Relaxed structures from a DFT study of these cases:
- rutile TiO2 with 1 Ba for Ti and 2 Ta for Ti in 16 formula units; lowest arrangement found, stress-free
- anatase TiO2 with 1 Ba for Ti and 2 Ta for Ti in 16 formula units; lowest arrangement found, stress-free
- α-PbO2-type TiO2 with 1 Ba for Ti and 2 Ta for Ti in 16 formula units; lowest arrangement found, stress-free

They can include metastable forms, forms that only their symmetry keeps from distorting, and reference structures, such as a clean host or a free molecule. Many lattices were held, and may come from another functional. Learned potentials proposed many of the starting structures, and made any amorphous part.

A crystal, started in the rutile structure (1 Ba, 32 O, 2 Ta and 13 Ti atoms), loosely relaxed in PBEsol with the lattice free:
48
Lattice="4.7618 4.7354 6.0073 4.8421 4.8289 -6.1417 -4.5683 4.6357 -6.0796" pbc="T T T"
O 2.098 11.114 -9.247
O -1.372 7.747 -9.127
Ti 2.928 12.067 -7.924
Ti -2.138 7.038 -7.683
Ta 2.566 7.195 -7.701
O 1.114 8.373 -7.273
O 1.549 6.123 -6.162
O 3.441 8.071 -6.159
O 3.531 12.649 -6.168
Ti 0.216 4.847 -6.135
O -3.075 6.073 -6.081
O -1.262 7.893 -6.147
O 1.577 10.731 -6.06
O 3.792 5.784 -5.124
Ta 2.563 11.694 -4.794
Ti -2.152 7.018 -4.688
Ti 2.635 7.165 -4.696
O 5.859 8.61 -4.663
O 1.006 3.791 -4.574
O -0.667 5.637 -4.605
O 4.019 10.308 -4.641
O 1.128 8.448 -4.541
Ti 0.314 9.455 -3.156
O -1.549 3.318 -3.069
Ti 0.285 4.876 -3.076
Ba 4.794 5.021 -3.079
O 1.69 6.077 -3.093
O 3.54 7.788 -3.115
Ti 5.081 9.552 -3.133
O 1.645 10.783 -3.117
O 6.29 10.96 -3.121
O 1.122 8.443 -1.655
O 5.881 8.592 -1.664
O 0.978 3.777 -1.569
O -0.68 5.65 -1.593
Ti 2.575 7.149 -1.636
O 4.003 10.273 -1.642
O 3.662 5.734 -1.079
Ti 0.337 9.454 -0.18
Ti 0.249 4.796 -0.056
O 3.431 8.03 -0.079
O 1.487 6.105 0.013
Ti 4.689 4.723 0.069
O 1.124 8.364 1.069
Ti 2.553 7.2 1.299
O 3.859 5.678 1.574
O 3.435 3.419 2.916
O 3.871 5.654 4.412

A crystal, started in the rutile structure (1 Ba, 32 O, 2 Ta and 13 Ti atoms), loosely relaxed in PBEsol with the lattice free:
48
Lattice="4.6299 4.5575 6.0685 4.5582 4.6621 -6.0935 -4.7992 4.8319 -6.1493" pbc="T T T"
O 0.532 8.446 -10.711
O -1.457 8.17 -8.696
Ti 2.008 7.181 -7.651
Ti -2.359 7.043 -7.586
O 0.778 8.507 -7.613
Ti 4.423 4.766 -6.22
O 1.232 6.181 -6.106
O 3.119 7.838 -6.111
O -1.584 8.036 -6.068
Ti -2.4 7.015 -4.707
Ti 2.108 7.146 -4.65
Ba 2.354 11.806 -4.695
O 0.576 3.927 -4.638
O 3.544 5.403 -4.609
O -1.103 5.687 -4.606
O 0.861 8.549 -4.591
O 3.752 9.872 -4.586
O 5.536 8.293 -4.514
O 5.903 6.021 -3.162
O -1.597 3.314 -3.11
Ti 4.492 4.737 -3.145
O 1.26 6.132 -3.109
O 3.095 7.821 -3.069
O 5.875 10.72 -3.086
Ta -0.169 4.741 -2.973
Ti 4.533 9.294 -3.016
O 1.192 10.748 -2.782
O -1.15 5.705 -1.686
Ti 6.821 6.915 -1.69
O 0.779 3.785 -1.579
O 3.613 5.599 -1.559
Ti 2.121 7.135 -1.596
O 0.794 8.447 -1.626
O 3.581 10.195 -1.588
O 5.369 8.378 -1.53
O 7.862 7.993 -0.576
O 5.873 5.979 -0.404
Ti 4.504 4.776 -0.198
O 1.377 1.391 0.041
O 1.303 6.031 -0.003
O 2.981 7.915 -0.024
Ti 4.527 9.265 -0.043
Ti 0.173 4.407 0.178
Ti 2.006 7.099 1.419
O 3.79 5.578 1.453
O 3.219 3.206 2.92
Ta 4.581 4.657 2.943
O 3.704 5.558 4.487

A crystal, started in the rutile structure (1 Ba, 32 O, 2 Ta and 13 Ti atoms), loosely relaxed in PBEsol with the lattice free:
48
Lattice="4.708 4.7223 6.0077 4.8303 4.8365 -6.1907 -4.5441 4.6724 -6.0961" pbc="T T T"
O 1.158 8.548 -10.748
O 1.955 10.908 -9.256
Ti 2.542 7.178 -7.656
O 1.128 8.565 -7.735
Ti 2.529 11.746 -7.562
O 3.945 10.587 -7.255
Ta 4.968 14.181 -6.278
O 1.66 6.255 -6.193
O 3.477 8.078 -6.243
Ti 4.801 9.433 -6.127
O -0.838 5.9 -5.106
O 4.009 5.771 -4.656
O 1.147 8.603 -4.674
O 5.844 8.629 -4.659
Ti 2.554 7.186 -4.552
O 3.98 10.471 -4.649
O -1.119 7.92 -3.186
O 3.519 8.139 -3.23
Ti 0.099 9.303 -3.191
Ti 4.792 9.476 -3.23
O 6.248 10.882 -3.186
O 3.299 3.461 -3.139
Ti 4.669 4.685 -3.078
Ba -0.03 4.817 -3.087
O 1.837 6.407 -3.14
O -1.56 2.973 -3.037
O 5.826 8.612 -1.794
O 3.972 10.461 -1.804
O 3.977 5.733 -1.651
O 1.136 8.561 -1.643
Ti 2.558 7.133 -1.465
Ti 2.275 2.408 -1.433
O 1.086 3.767 -1.171
Ta 4.92 9.552 -0.285
O 3.384 3.429 -0.167
O 3.514 8.125 -0.247
O 8.127 8.189 -0.212
Ti 4.67 4.699 -0.083
O 1.647 6.237 -0.13
O 6.191 6.275 -0.09
O 1.434 1.462 -0.044
O 5.92 8.552 1.012
O 3.823 5.606 1.454
Ti 7.055 7.122 1.512
Ti 2.314 2.374 1.608
Ti 2.244 6.83 1.621
O 6.148 6.409 2.935
O 3.822 5.6 4.458

A crystal, started in the rutile structure (1 Ba, 32 O, 2 Ta and 13 Ti atoms), loosely relaxed in PBEsol with the lattice free:
48
Lattice="4.5436 4.6493 6.0824 4.6589 4.5333 -6.0819 -4.734 4.7238 -5.9929" pbc="T T T"
O 0.717 8.568 -10.53
Ti -0.031 9.273 -9.055
O 0.822 8.419 -7.545
Ti 2.215 6.91 -7.394
Ti -0.05 9.308 -6.072
Ti -0.151 4.631 -5.971
O -1.513 7.912 -6.018
O 1.352 10.723 -6.018
O 1.333 5.995 -5.907
O 3.188 7.882 -5.934
Ti 4.442 9.327 -5.92
O 0.915 8.272 -4.592
O 5.595 8.453 -4.558
O 0.804 3.606 -4.509
O -1.021 5.41 -4.52
O 3.691 5.53 -4.535
Ti 2.368 6.83 -4.517
O 3.8 10.252 -4.477
Ti 0.148 9.07 -3.185
O 3.219 3.177 -3.07
O 1.331 6.055 -3.085
O 6.031 6.064 -3.08
O 3.135 7.869 -3.051
O -1.491 7.93 -2.995
O 1.368 10.661 -3.001
Ta -0.162 4.696 -2.878
Ti 4.382 9.351 -2.822
O -1.477 3.349 -2.61
O 5.729 10.583 -2.452
O 0.929 3.62 -1.634
Ti 2.379 6.811 -1.558
Ti 2.307 2.374 -1.517
O 3.749 5.489 -1.523
O -1.042 5.63 -1.45
Ti 6.784 7.003 -1.531
O 5.479 8.278 -1.525
O 0.743 8.481 -1.408
O 3.514 10.173 -1.396
O 1.227 5.883 -0.476
O 3.232 7.887 -0.311
O 1.396 1.49 0.028
O 7.774 7.822 0.024
Ti 2.163 2.543 1.533
O 4.035 5.305 1.496
Ba 2.113 6.733 1.6
Ti 6.753 7.007 1.557
O 3.534 5.689 4.701
Ta 4.521 4.71 5.962

A crystal, started in the rutile structure (1 Ba, 32 O, 2 Ta and 13 Ti atoms), loosely relaxed in PBEsol with the lattice free:
48
Lattice="4.6682 4.5711 6.0912 4.5837 4.6588 -6.0937 -4.7916 4.7822 -6.159" pbc="T T T"
O 0.625 8.45 -10.74
Ti -0.186 9.287 -9.073
O 0.723 8.466 -7.703
Ti 2.326 6.959 -7.609
Ti -2.43 7.058 -7.612
O 1.3 6.241 -6.132
O 3.173 7.921 -6.125
Ti -0.122 9.289 -6.107
Ti 4.472 13.935 -6.08
Ti -0.111 4.836 -6.036
O -1.082 5.743 -4.69
Ti -2.459 6.99 -4.716
Ba 1.995 11.487 -4.657
O 0.648 4.081 -4.622
O 3.593 5.531 -4.641
Ti 2.37 6.918 -4.613
O 5.545 8.324 -4.595
O 0.831 8.691 -4.633
O 3.935 10.087 -4.605
O 5.97 6.046 -3.209
O -1.505 3.359 -3.102
O 1.321 6.208 -3.137
O 3.157 7.914 -3.118
O 6.02 10.732 -3.108
Ti -0.044 9.276 -2.962
Ti 4.536 9.357 -3.012
Ti -0.076 4.786 -2.947
O 3.235 3.313 -2.729
O 3.597 5.601 -1.654
O -1.055 5.725 -1.701
Ta 6.877 7 -1.697
O 0.827 3.866 -1.608
Ti 2.339 6.919 -1.63
O 0.759 8.404 -1.578
O 5.474 8.461 -1.577
O 3.636 10.275 -1.631
O 5.794 5.943 -0.543
O 7.879 7.975 -0.355
O 3.122 7.96 -0.076
O 1.373 1.388 0.037
O 3.212 3.261 0.023
O 1.419 6.064 -0.048
Ti 0.151 4.483 0.125
O 3.8 5.664 1.422
Ta 2.36 6.95 1.466
O 3.226 3.256 2.897
O 5.893 5.919 3.552
O 3.646 5.542 4.526

A crystal, started in the rutile structure (1 Ba, 32 O, 2 Ta and 13 Ti atoms), relaxed in PBEsol with the lattice free:
48
Lattice="4.6372 4.5476 6.0675 4.5358 4.6651 -6.0797 -4.8416 4.8696 -6.1582" pbc="T T T"
O 0.384 8.512 -10.719
Ti -0.196 9.427 -9.093
O 0.688 8.598 -7.665
Ti 2.14 7.023 -7.612
Ti -2.415 7.102 -7.574
Ti -0.168 9.499 -6.162
Ti -0.173 4.738 -6.08
O 1.209 6.233 -6.124
O 3.092 7.882 -6.109
Ti 4.38 14.008 -6.099
Ti -2.481 7.066 -4.683
O 0.743 8.787 -4.678
Ba 2.252 11.788 -4.707
O 0.567 4.008 -4.636
O 3.518 5.512 -4.61
O -1.149 5.744 -4.645
Ti 2.326 6.901 -4.62
O 3.741 9.94 -4.601
O 5.495 8.315 -4.513
O 5.894 6.051 -3.152
O -1.633 3.391 -3.131
O 1.225 6.199 -3.123
O 3.067 7.871 -3.095
O 5.841 10.757 -3.107
Ta -0.245 4.829 -2.964
Ti 4.45 9.329 -3.012
Ta -0.171 9.435 -3.045
O 3.242 3.378 -2.575
O -1.214 5.816 -1.701
Ti 6.759 7.023 -1.674
O 0.719 3.867 -1.597
O 3.574 5.626 -1.582
Ti 2.308 6.924 -1.559
O 5.332 8.441 -1.556
O 0.721 8.521 -1.616
O 3.524 10.26 -1.608
O 7.797 8.095 -0.539
O 5.766 6.045 -0.428
O 1.349 1.399 0.044
O 1.324 6.045 -0.019
O 2.999 7.922 -0.044
O 3.196 3.232 0.071
Ti 0.161 4.432 0.171
O 3.69 5.623 1.493
Ti 2.281 6.834 1.462
O 3.21 3.212 2.9
O 5.931 5.992 3.401
O 3.584 5.635 4.385

A crystal, started in the rutile structure (1 Ba, 32 O, 2 Ta and 13 Ti atoms), relaxed in r2SCAN+rVV10 with the lattice free:
48
Lattice="4.6169 4.5796 6.0803 4.5595 4.6573 -6.0953 -4.7654 4.8067 -6.1403" pbc="T T T"
O 0.504 8.468 -10.721
Ti -0.096 9.407 -9.11
O 0.782 8.552 -7.657
Ti 2.187 6.976 -7.628
Ti -2.377 7.096 -7.573
Ti -0.062 9.464 -6.176
Ti -0.143 4.711 -6.089
O 1.246 6.182 -6.125
O 3.131 7.836 -6.114
Ti -2.405 7.056 -4.672
O 0.817 8.677 -4.656
Ba 2.383 11.836 -4.681
O 0.576 3.963 -4.631
O 3.538 5.487 -4.607
O -1.106 5.701 -4.614
Ti 2.332 6.904 -4.627
O 3.726 9.883 -4.59
O 5.519 8.322 -4.532
O -1.598 3.346 -3.112
O 5.914 6.063 -3.143
O 1.258 6.154 -3.104
O 3.103 7.833 -3.085
Ta -0.083 9.402 -3.057
O 5.863 10.737 -3.104
Ta -0.204 4.78 -2.961
Ti 4.475 9.316 -3.002
O 3.273 3.403 -2.553
Ti 6.798 7.024 -1.671
O 0.764 3.813 -1.582
O -1.136 5.735 -1.631
Ti 2.321 6.927 -1.557
O 0.8 8.493 -1.603
O 3.55 10.241 -1.596
O 3.609 5.631 -1.545
O 5.351 8.419 -1.538
O 7.836 8.109 -0.57
O 5.817 6.044 -0.387
O 1.344 1.417 0.039
O 1.322 6.038 0
O 3.012 7.914 -0.024
Ti -0.09 9.347 -0.017
O 3.2 3.233 0.073
Ti 0.138 4.449 0.168
O 3.7 5.625 1.502
Ti 2.281 6.848 1.468
O 3.209 3.224 2.918
O 5.93 6.014 3.364
O 3.608 5.643 4.419

A crystal, started in the rutile structure (1 Ba, 32 O, 2 Ta and 13 Ti atoms), relaxed in LDA with the lattice free:
48
Lattice="4.5771 4.5718 6.0098 4.5425 4.628 -6.0256 -4.6808 4.7333 -6.053" pbc="T T T"
O 0.575 8.378 -10.587
Ti -0.048 9.344 -9.017
O 0.844 8.466 -7.554
Ti 2.179 6.93 -7.527
Ti -2.326 7.029 -7.466
Ti -0.003 9.385 -6.101
Ti -4.637 4.731 -6.017
O 1.265 6.108 -6.044
O 3.137 7.762 -6.041
O 0.6 3.891 -4.568
O -1.062 5.628 -4.551
Ti 2.307 6.895 -4.56
Ti -2.338 7.002 -4.606
O 0.873 8.544 -4.592
Ba 2.472 11.786 -4.608
O 3.54 5.445 -4.535
O 5.503 8.287 -4.476
O 3.682 9.783 -4.537
O -1.48 7.934 -3.166
O -1.568 3.294 -3.073
O 5.891 6.035 -3.099
O 1.273 6.093 -3.056
O 5.834 10.662 -3.063
O 3.106 7.767 -3.042
Ti 4.472 9.246 -2.967
Ta -0.029 9.326 -3.018
Ta -0.175 4.72 -2.938
O 3.274 3.4 -2.503
O 0.788 3.748 -1.557
Ti 6.78 6.972 -1.649
O 0.859 8.418 -1.564
O 3.558 10.157 -1.562
O -1.076 5.645 -1.55
O 3.613 5.602 -1.509
Ti 2.305 6.893 -1.523
O 5.333 8.347 -1.513
O 7.806 8.082 -0.585
O 5.812 6.015 -0.352
O 1.331 1.424 0.036
O 1.315 5.994 0
O 3.012 7.854 -0.005
Ti 4.465 9.223 -0.018
O 3.19 3.224 0.076
Ti 0.13 4.435 0.149
O 3.678 5.582 1.485
Ti 2.259 6.821 1.463
O 5.913 5.995 3.294
O 3.603 5.621 4.378

A crystal, started in the columbite structure (1 Ba, 32 O, 2 Ta and 13 Ti atoms), loosely relaxed in PBEsol with the lattice free:
48
Lattice="4.5941 5.5344 -0.1039 4.6465 -5.5776 -0.0326 0.1475 0.0638 -10.0023" pbc="T T T"
O 4.003 -0.426 -9.929
O 3.602 -3.441 -9.734
O 8.543 -0.663 -9.577
O 3.585 2.205 -9.619
Ti 4.879 0.948 -8.89
Ti 7.11 -1.694 -8.752
Ti 4.589 -4.5 -8.716
Ba 2.257 -1.443 -8.699
O 6.027 -3.255 -8.07
O 5.776 -0.675 -7.991
O 5.896 1.993 -7.824
O 1.105 0.083 -7.284
O 3.654 0.589 -7.22
O 8.074 0.65 -7.217
O 3.46 3.459 -7.109
O 3.639 -2.268 -6.788
Ta 2.226 1.639 -6.397
Ti 4.722 -0.974 -6.266
Ti 6.991 1.808 -6.294
Ti 4.581 4.666 -6.15
O 6.018 -2.173 -5.504
O 5.728 0.653 -5.451
O 5.902 3.522 -5.498
O 1.051 0.763 -5.112
O 3.376 2.065 -4.737
O 3.629 -0.656 -4.649
O 8.199 -0.639 -4.624
O 3.376 -3.414 -4.495
Ti 4.676 1.006 -3.909
Ti 6.932 -1.826 -3.84
Ti 2.356 -1.729 -3.751
Ti 4.574 -4.51 -3.661
O 5.764 -0.652 -3.053
O 5.929 2.104 -3.118
O 5.912 -3.388 -2.869
O 1.099 -0.613 -2.876
O 3.433 -2.068 -2.163
O 8.215 0.642 -2.179
O 3.656 0.713 -2.213
O 3.348 3.435 -2.195
Ti 4.758 -0.992 -1.377
Ti 6.919 1.839 -1.431
Ti 4.621 4.594 -1.41
Ta 2.392 1.781 -1.236
O 5.724 3.298 -0.916
O 6.039 -2.106 -0.477
O 5.86 0.685 -0.483
O 1.132 0.629 -0.334

A crystal, started in the columbite structure (1 Ba, 32 O, 2 Ta and 13 Ti atoms), loosely relaxed in PBEsol with the lattice free:
48
Lattice="4.6587 5.5985 -0.0355 4.5903 -5.5422 -0.1043 0.1511 -0.0615 -9.9919" pbc="T T T"
O 3.572 -3.698 -9.801
O 8.352 -0.756 -9.69
O 3.491 2.239 -9.491
Ti 7.036 -1.769 -8.87
Ba 2.641 -1.574 -8.891
Ti 4.681 -4.677 -8.735
Ti 4.777 0.984 -8.697
O 5.563 -0.737 -8.093
O 5.916 -3.457 -7.996
O 5.948 2.044 -7.85
O 0.884 -0.567 -7.652
O 3.616 0.625 -7.211
O 8.153 0.69 -7.178
O 3.362 3.469 -7.106
O 3.59 -2.274 -6.737
Ti 4.734 -0.999 -6.289
Ti 2.294 1.763 -6.253
Ti 7.039 1.834 -6.304
Ti 4.61 4.577 -6.238
O 5.984 -2.14 -5.465
O 5.775 0.647 -5.504
O 5.948 3.479 -5.423
O 1.108 0.686 -5.337
O 3.656 -0.64 -4.678
O 3.46 2.151 -4.701
O 8.226 -0.643 -4.639
O 3.404 -3.465 -4.528
Ti 7.063 -1.837 -3.885
Ti 4.775 1.043 -3.941
Ti 4.675 -4.592 -3.752
Ta 2.411 -1.797 -3.764
O 5.782 -0.655 -3.064
O 6.012 2.127 -3.09
O 5.945 -3.536 -2.908
O 1.095 -0.696 -2.892
O 3.675 0.715 -2.44
O 8.269 0.652 -2.24
O 3.448 -2.043 -2.124
O 3.36 3.367 -2.08
Ti 4.86 -0.864 -1.455
Ti 6.984 1.757 -1.344
Ti 4.607 4.555 -1.262
Ta 2.511 1.602 -1.151
O 5.731 3.256 -0.814
O 5.872 -2.149 -0.536
O 5.929 0.573 -0.523
O 1.095 0.537 -0.319
O 3.662 0.089 -0.235

A crystal, started in the columbite structure (1 Ba, 32 O, 2 Ta and 13 Ti atoms), loosely relaxed in PBEsol with the lattice free:
48
Lattice="4.6436 5.5803 0.0346 4.6059 -5.5493 0.1041 -0.1497 0.0621 -9.9878" pbc="T T T"
O 2.873 -3.233 -9.771
O 7.973 -0.648 -9.588
O 3.351 -0.591 -9.519
O 3.001 2.133 -9.439
Ti 2.096 -1.807 -8.823
Ti 6.856 -1.695 -8.707
Ba 4.664 -4.215 -8.611
Ti 4.453 1.108 -8.626
O 5.53 -0.441 -7.923
O 5.764 2.129 -7.809
O 1.033 -0.755 -7.726
O 5.813 -2.685 -7.188
O 3.261 -2.179 -7.115
O 3.469 3.421 -7.053
O 3.445 0.676 -6.995
O 7.934 0.543 -6.647
Ta 4.692 -1.145 -6.288
Ti 6.806 1.833 -6.126
Ti 2.353 1.908 -6.06
Ta 4.575 4.614 -6.114
O 5.559 0.627 -5.36
O 0.996 0.737 -5.395
O 5.867 3.44 -5.278
O 5.867 -2.026 -5.004
O 3.552 -0.717 -4.616
O 3.31 -3.434 -4.527
O 3.372 2.152 -4.503
O 8.164 -0.615 -4.32
Ti 2.322 -1.772 -3.695
Ti 4.618 0.975 -3.673
Ti 4.557 -4.478 -3.604
Ti 6.906 -1.714 -3.462
O 1.002 -0.662 -3.018
O 5.815 2.156 -2.902
O 5.842 -3.38 -2.771
O 5.644 -0.579 -2.719
O 3.302 -2.045 -2.072
O 3.571 0.668 -2.097
O 8.143 0.737 -2.005
O 3.353 3.445 -2.042
Ti 2.326 1.808 -1.291
Ti 4.645 4.645 -1.307
Ti 6.773 1.798 -1.224
Ti 4.526 -0.972 -1.128
O 1.203 0.523 -0.818
O 5.71 3.492 -0.364
O 5.524 0.71 -0.328
O 5.792 -2.116 -0.225

A crystal, started in the columbite structure (1 Ba, 32 O, 2 Ta and 13 Ti atoms), loosely relaxed in PBEsol with the lattice free:
48
Lattice="4.6557 5.5937 -0.0198 4.588 -5.5378 -0.0983 0.1277 -0.0702 -9.998" pbc="T T T"
O 3.468 -3.427 -9.725
O 8.298 -0.654 -9.687
O 3.659 -0.676 -9.553
O 3.46 2.088 -9.48
Ti 4.794 -4.525 -8.94
Ti 2.461 -1.897 -8.803
Ti 7.052 -1.781 -8.82
Ta 4.775 0.934 -8.746
O 6.019 -3.459 -8.09
O 1.214 -0.693 -7.973
O 5.772 -0.696 -7.943
O 6.049 2.051 -7.848
O 8.349 0.735 -7.463
O 3.388 -2.212 -7.089
O 3.681 0.602 -7.136
O 3.52 3.501 -7.096
Ti 4.86 4.64 -6.444
Ti 4.615 -1.033 -6.256
Ti 2.38 1.765 -6.265
Ta 7.205 1.613 -6.15
O 5.764 -2.309 -5.795
O 5.956 3.419 -5.47
O 1.333 0.593 -5.375
O 5.767 0.562 -5.372
O 8.324 0.079 -5.284
O 3.515 1.939 -4.765
O 3.608 -0.725 -4.607
O 3.39 -3.289 -4.509
Ba 7.184 -1.477 -3.908
Ti 4.767 -4.554 -3.821
Ti 2.279 -1.751 -3.807
Ti 4.576 0.956 -3.665
O 0.856 -0.709 -3.01
O 5.857 2.157 -2.954
O 5.812 -3.463 -2.87
O 5.38 -0.51 -2.728
O 8.146 0.693 -2.251
O 3.218 -2.085 -2.119
O 3.428 0.721 -2.084
O 3.539 3.337 -1.678
Ti 6.939 1.845 -1.383
Ti 4.51 -0.987 -1.265
Ti 2.304 1.885 -1.208
Ti 4.635 4.63 -1.157
O 5.833 -2.032 -0.432
O 1.056 0.682 -0.418
O 5.661 0.756 -0.418
O 5.915 3.497 -0.363

A crystal, started in the columbite structure (1 Ba, 32 O, 2 Ta and 13 Ti atoms), loosely relaxed in PBEsol with the lattice free:
48
Lattice="4.6439 5.5836 -0.0259 4.5959 -5.5441 -0.102 0.1383 -0.068 -9.9963" pbc="T T T"
O 3.488 -3.444 -9.772
O 8.315 -0.683 -9.722
O 3.626 -0.701 -9.557
O 3.502 2.044 -9.491
Ti 4.804 -4.54 -8.996
Ti 2.412 -1.958 -8.788
Ti 7.109 -1.803 -8.773
Ti 4.745 0.944 -8.692
O 6.041 -3.484 -8.132
O 1.221 -0.712 -7.999
O 5.786 -0.716 -7.974
O 6.057 2.023 -7.891
O 8.367 0.705 -7.504
O 3.707 0.593 -7.168
O 3.397 -2.242 -7.113
O 3.524 3.497 -7.097
Ti 4.885 4.668 -6.443
Ti 4.673 -1.053 -6.346
Ti 2.38 1.705 -6.312
Ta 7.217 1.594 -6.21
O 5.769 -2.351 -5.839
O 5.944 3.39 -5.504
O 1.355 0.531 -5.437
O 5.775 0.534 -5.401
O 8.33 0.077 -5.309
O 3.513 1.899 -4.803
O 3.633 -0.748 -4.642
O 3.372 -3.296 -4.531
Ba 7.206 -1.54 -3.964
Ti 2.282 -1.738 -3.876
Ti 4.619 0.92 -3.774
Ti 4.704 -4.548 -3.742
O 0.854 -0.722 -3.032
O 5.841 2.134 -2.978
O 5.828 -3.494 -2.866
O 5.445 -0.505 -2.764
O 8.135 0.669 -2.274
O 3.228 -2.091 -2.156
O 3.441 0.675 -2.112
O 3.531 3.312 -1.707
Ti 6.821 1.795 -1.367
Ta 4.503 -0.994 -1.226
Ti 2.374 1.845 -1.182
Ti 4.63 4.611 -1.195
O 5.854 -2.09 -0.448
O 1.065 0.644 -0.444
O 5.61 0.706 -0.437
O 5.91 3.437 -0.423

A crystal, started in the columbite structure (BaTa2Ti13O32), relaxed in PBEsol with the lattice free:
{"group": "C2", "cell": {"a": 9.228, "b": 11.046, "c": 10.002, "beta": 92.29}, "sites": [["Ba", "2a", 0, 0.1219, 0], ["O", "4c", 0.1067, 0.5609, 0.1687], ["O", "4c", 0.1087, 0.9403, 0.428], ["O", "4c", 0.1096, 0.4364, 0.4029], ["O", "4c", 0.1105, 0.5519, 0.6674], ["O", "4c", 0.112, 0.8075, 0.1625], ["O", "4c", 0.1186, 0.4553, 0.9257], ["O", "4c", 0.1188, 0.0635, 0.663], ["O", "4c", 0.1229, 0.9366, 0.9022], ["O", "4c", 0.1304, 0.688, 0.4238], ["O", "4c", 0.1307, 0.0438, 0.2011], ["O", "4c", 0.1341, 0.3051, 0.1549], ["O", "4c", 0.135, 0.806, 0.6677], ["O", "4c", 0.1357, 0.1901, 0.4093], ["O", "4c", 0.1407, 0.2467, 0.8561], ["O", "4c", 0.1464, 0.3133, 0.6383], ["O", "4c", 0.154, 0.6881, 0.9265], ["Ta", "4c", 0.0213, 0.394, 0.7626], ["Ti", "2a", 0, 0.5968, 0], ["Ti", "2b", 0, 0.092, 0.5], ["Ti", "2b", 0, 0.5795, 0.5], ["Ti", "4c", 0.0019, 0.9142, 0.2559], ["Ti", "4c", 0.2326, 0.8388, 0.0043], ["Ti", "4c", 0.2357, 0.6656, 0.2654], ["Ti", "4c", 0.2438, 0.8416, 0.5153], ["Ti", "4c", 0.2484, 0.661, 0.7451]]}

A crystal, started in the columbite structure (BaTa2Ti13O32), loosely relaxed in r2SCAN+rVV10 with the lattice free:
{"group": "C2", "cell": {"a": 9.222, "b": 11.059, "c": 10.016, "beta": 92.21}, "sites": [["Ba", "2a", 0, 0.1219, 0], ["O", "4c", 0.1076, 0.5607, 0.1684], ["O", "4c", 0.1094, 0.9406, 0.4279], ["O", "4c", 0.1103, 0.437, 0.4028], ["O", "4c", 0.1106, 0.5519, 0.667], ["O", "4c", 0.1116, 0.8075, 0.1632], ["O", "4c", 0.1185, 0.455, 0.9247], ["O", "4c", 0.1187, 0.0632, 0.6629], ["O", "4c", 0.1235, 0.9363, 0.9021], ["O", "4c", 0.1302, 0.6885, 0.4237], ["O", "4c", 0.1319, 0.0432, 0.2008], ["O", "4c", 0.1339, 0.3051, 0.1554], ["O", "4c", 0.1347, 0.8058, 0.6675], ["O", "4c", 0.1353, 0.1906, 0.4089], ["O", "4c", 0.1414, 0.2465, 0.8558], ["O", "4c", 0.1455, 0.3132, 0.6378], ["O", "4c", 0.1536, 0.6882, 0.9268], ["Ta", "4c", 0.021, 0.394, 0.762], ["Ti", "2a", 0, 0.5957, 0], ["Ti", "2b", 0, 0.0924, 0.5], ["Ti", "2b", 0, 0.58, 0.5], ["Ti", "4c", 0.0015, 0.9144, 0.2563], ["Ti", "4c", 0.2322, 0.8388, 0.0043], ["Ti", "4c", 0.2356, 0.6655, 0.2652], ["Ti", "4c", 0.2438, 0.8417, 0.5152], ["Ti", "4c", 0.2483, 0.6605, 0.7452]]}

A crystal, started in the columbite structure (BaTa2Ti13O32), loosely relaxed in LDA with the lattice free:
{"group": "C2", "cell": {"a": 9.16, "b": 10.921, "c": 9.927, "beta": 92.39}, "sites": [["Ba", "2a", 0, 0.1224, 0], ["O", "4c", 0.1058, 0.5595, 0.1694], ["O", "4c", 0.1084, 0.941, 0.4282], ["O", "4c", 0.1096, 0.4369, 0.4037], ["O", "4c", 0.1104, 0.5519, 0.6677], ["O", "4c", 0.1113, 0.8052, 0.1619], ["O", "4c", 0.1185, 0.0629, 0.6635], ["O", "4c", 0.1187, 0.4559, 0.9269], ["O", "4c", 0.1229, 0.9374, 0.9016], ["O", "4c", 0.1309, 0.6884, 0.4242], ["O", "4c", 0.1315, 0.0424, 0.2004], ["O", "4c", 0.1346, 0.8054, 0.6679], ["O", "4c", 0.1352, 0.3049, 0.1541], ["O", "4c", 0.1352, 0.1906, 0.4081], ["O", "4c", 0.1401, 0.2474, 0.8555], ["O", "4c", 0.1465, 0.3129, 0.6379], ["O", "4c", 0.1548, 0.6879, 0.9263], ["Ta", "4c", 0.0206, 0.3945, 0.7628], ["Ti", "2a", 0, 0.5978, 0], ["Ti", "2b", 0, 0.0924, 0.5], ["Ti", "2b", 0, 0.5781, 0.5], ["Ti", "4c", 0.0019, 0.9148, 0.2557], ["Ti", "4c", 0.2325, 0.8394, 0.0055], ["Ti", "4c", 0.2351, 0.6659, 0.2656], ["Ti", "4c", 0.243, 0.8408, 0.5149], ["Ti", "4c", 0.2479, 0.6621, 0.7462]]}
